Relaxed structures: Im-3m Mo(100) on Fm-3m CaO(100)

5 cells of Mo(100) on 4 of CaO(100), with [012] along [011]; the film is strained by −3.7% and −3.7% in the plane and +2.3% along its normal. The learned potential PET-MAD placed the film on the substrate, for up to three pairs of terminations. DFT then relaxed up to 6 Å on each side of the interface, with the rest of the substrate held and the rest of the film rigid, and the same atoms of each slab alone.

The interface (Ca32Mo40O32), relaxed in r2SCAN+rVV10:
104
Lattice="6.7783 0 0 0 6.7783 0 0 0 44.8" pbc="T T F"
Ca 1.696 1.692 7.279
Ca 5.085 1.692 7.279
O -0.001 3.386 7.31
O 3.389 3.386 7.31
Ca 1.696 5.081 7.279
Ca 5.085 5.081 7.279
O -0.001 6.775 7.31
O 3.389 6.775 7.31
Ca 0.001 3.388 9.645
Ca 3.39 3.388 9.645
Ca 0.001 6.777 9.645
Ca 3.39 6.777 9.645
O 1.694 1.694 9.655
O 5.083 1.694 9.655
O 1.694 5.084 9.655
O 5.083 5.084 9.655
O 0 0 12.037
O 3.389 0 12.037
Ca 1.695 1.695 12.037
Ca 5.084 1.695 12.037
O 0 3.389 12.037
O 3.389 3.389 12.037
Ca 1.695 5.084 12.037
Ca 5.084 5.084 12.037
Ca 0 0 14.433
Ca 3.389 0 14.433
O 1.695 1.695 14.433
O 5.084 1.695 14.433
Ca 0 3.389 14.433
Ca 3.389 3.389 14.433
O 1.695 5.084 14.433
O 5.084 5.084 14.433
O 0 0 16.83
O 3.389 0 16.83
Ca 1.695 1.695 16.83
Ca 5.084 1.695 16.83
O 0 3.389 16.83
O 3.389 3.389 16.83
Ca 1.695 5.084 16.83
Ca 5.084 5.084 16.83
Ca 0 0 19.226
Ca 3.389 0 19.226
O 1.695 1.695 19.226
O 5.084 1.695 19.226
Ca 0 3.389 19.226
Ca 3.389 3.389 19.226
O 1.695 5.084 19.226
O 5.084 5.084 19.226
O 0 0 21.614
O 3.39 -0.001 21.578
Ca 1.691 1.688 21.614
Ca 5.077 1.698 21.613
O 0.001 3.389 21.624
O 3.388 3.389 21.614
Ca 1.701 5.08 21.614
Ca 5.087 5.089 21.612
Ca 3.395 6.777 23.925
O 1.667 1.603 23.993
O 4.997 1.725 23.989
Ca 3.389 3.39 23.996
Ca 6.773 3.39 23.983
O 1.782 5.057 23.993
O 5.115 5.166 23.989
Ca 6.776 6.776 23.992
Mo 1.572 1.102 26.273
Mo 4.483 1.819 26.287
Mo 2.295 4.971 26.284
Mo 5.201 5.696 26.295
Mo 0.052 3.35 26.689
Mo 3.398 6.777 27.826
Mo 6.134 1.29 27.972
Mo 2.123 2.743 27.976
Mo 4.698 4.038 27.956
Mo 0.649 5.491 27.966
Mo 1.387 0.686 29.602
Mo 4.085 2.01 29.601
Mo 2.713 4.771 29.598
Mo 5.404 6.093 29.602
Mo 0.013 3.389 29.658
Mo 3.397 0 31.158
Mo 6.11 1.346 31.187
Mo 2.052 2.713 31.185
Mo 4.745 4.065 31.185
Mo 0.684 5.43 31.184
Mo 1.365 0.679 32.832
Mo 4.076 2.034 32.832
Mo 0.009 3.39 32.832
Mo 2.72 4.746 32.832
Mo 5.432 6.101 32.832
Mo 3.398 0.002 34.421
Mo 6.109 1.357 34.421
Mo 2.042 2.713 34.421
Mo 4.753 4.069 34.421
Mo 0.686 5.425 34.421
Mo 1.368 0.679 36.108
Mo 4.079 2.035 36.108
Mo 0.012 3.39 36.108
Mo 2.724 4.746 36.108
Mo 5.435 6.102 36.108
Mo 3.407 0 37.561
Mo 6.119 1.355 37.561
Mo 2.052 2.711 37.561
Mo 4.763 4.067 37.561
Mo 0.696 5.422 37.561

The strained slab of Im-3m Mo(100) alone (Mo40), relaxed in r2SCAN+rVV10:
40
Lattice="6.7783 0 0 0 6.7783 0 0 0 25.6" pbc="T T F"
Mo 1.605 0.711 7.222
Mo 4.029 2.285 7.222
Mo 0.032 3.138 7.222
Mo 2.457 4.709 7.222
Mo 5.418 6.099 7.272
Mo 6.09 1.322 8.726
Mo 4.748 4.1 8.726
Mo 0.641 5.428 8.726
Mo 3.419 6.771 8.726
Mo 2.03 2.71 8.765
Mo 1.36 0.675 10.39
Mo 4.065 2.041 10.39
Mo 6.773 3.38 10.39
Mo 2.7 4.746 10.39
Mo 5.419 6.1 10.426
Mo 6.096 1.351 11.976
Mo 2.03 2.71 11.986
Mo 4.741 4.07 11.976
Mo 0.67 5.422 11.976
Mo 3.389 6.777 11.976
Mo 1.352 0.677 13.626
Mo 4.063 2.033 13.626
Mo 6.774 3.388 13.626
Mo 2.708 4.744 13.626
Mo 5.419 6.1 13.626
Mo 3.385 0 15.215
Mo 6.096 1.356 15.215
Mo 2.029 2.712 15.215
Mo 4.741 4.067 15.215
Mo 0.674 5.423 15.215
Mo 1.355 0.678 16.902
Mo 4.066 2.033 16.902
Mo -0.001 3.389 16.902
Mo 2.711 4.745 16.902
Mo 5.422 6.1 16.902
Mo 6.106 1.354 18.355
Mo 2.039 2.709 18.355
Mo 4.75 4.065 18.355
Mo 0.683 5.421 18.355
Mo 3.395 6.776 18.355
